Relaxed point defects in Ta3GaC (Cmcm)

Each is one defect in a periodic cell, named by the atoms that it adds and removes. Nearby atoms may have rearranged, and its site needn't be the most stable one. Unless it was free, the lattice is the bulk crystal's, which may come from another functional.

One interstitial C atom (C17Ga16Ta48), relaxed in r2SCAN with the lattice free:
81
Lattice="-6.4238 0 -8.4456 0 0 16.8911 12.8476 10.8327 8.4456" pbc="T T T"
C -6.413 0.005 -4.233
Ga 0.001 2.786 -2.116
Ta 3.213 6.9 -0.464
Ta -1.588 1.445 -0.384
C 1.596 5.442 -0.054
C -3.211 0.007 -0.001
Ta -0.002 3.965 0.401
Ta 4.816 9.395 0.406
Ta -3.211 0.537 2.106
Ta 0.01 0.54 2.106
Ga -1.596 2.64 2.106
Ga 1.66 2.662 2.106
C 3.213 4.318 2.106
Ta 1.659 5.83 2.106
Ta 4.768 5.83 2.106
Ga 3.213 8.02 2.106
Ta -0.002 3.965 3.811
Ta 4.816 9.395 3.807
Ta 8.018 9.383 3.806
Ta 3.213 3.997 4.06
C -3.211 0.007 4.214
C 1.596 5.442 4.266
C 4.831 5.442 4.266
Ta -1.588 1.445 4.597
Ta 1.628 1.452 4.64
Ta 6.421 6.867 4.628
Ta 3.213 6.9 4.677
Ga 0.001 2.786 6.329
Ga 4.841 8.218 6.335
Ga 8.009 8.218 6.323
Ta 6.425 10.345 6.329
Ta 9.637 10.302 6.336
Ga 3.213 2.759 6.425
Ta 1.595 4.915 6.379
Ta 4.832 4.915 6.379
Ta -1.625 1.452 8.018
Ta 3.213 6.884 8.024
Ta 6.429 6.867 8.03
Ta 1.59 1.445 8.062
C -6.413 0.005 8.445
C -0.008 0.005 8.445
C 1.604 5.432 8.467
C 4.822 5.432 8.467
Ta 0.005 3.965 8.847
Ta 3.213 3.995 8.875
Ta 4.833 9.383 8.852
Ta 8.034 9.395 8.851
Ta -3.211 0.421 10.552
Ta -0.007 0.54 10.552
Ga 1.599 2.64 10.552
Ga -1.658 2.662 10.552
Ta 1.589 5.977 10.552
Ta 4.838 5.977 10.552
Ga 6.468 8.038 10.552
Ga 3.213 8.07 10.552
Ta 3.213 3.995 12.229
Ta 0.005 3.965 12.257
Ta 4.833 9.383 12.252
Ta 8.034 9.395 12.252
C 1.604 5.432 12.636
C 4.822 5.432 12.636
C -0.008 0.005 12.658
Ta 1.59 1.445 13.042
Ta -1.625 1.452 13.086
Ta 3.213 6.884 13.08
Ta 6.429 6.867 13.074
Ga 3.213 2.759 14.679
Ta 1.595 4.915 14.724
Ta 4.832 4.915 14.724
Ga 4.841 8.218 14.768
Ga 8.009 8.218 14.781
Ta 6.425 10.345 14.775
Ta 9.637 10.302 14.768
Ta 1.628 1.452 16.464
Ta 6.421 6.867 16.475
C 4.831 5.442 16.837
C 9.637 10.822 16.874
Ta 3.213 3.997 17.044
Ta 8.018 9.383 17.298
Ga 6.382 8.038 18.997
C 9.637 10.822 21.12
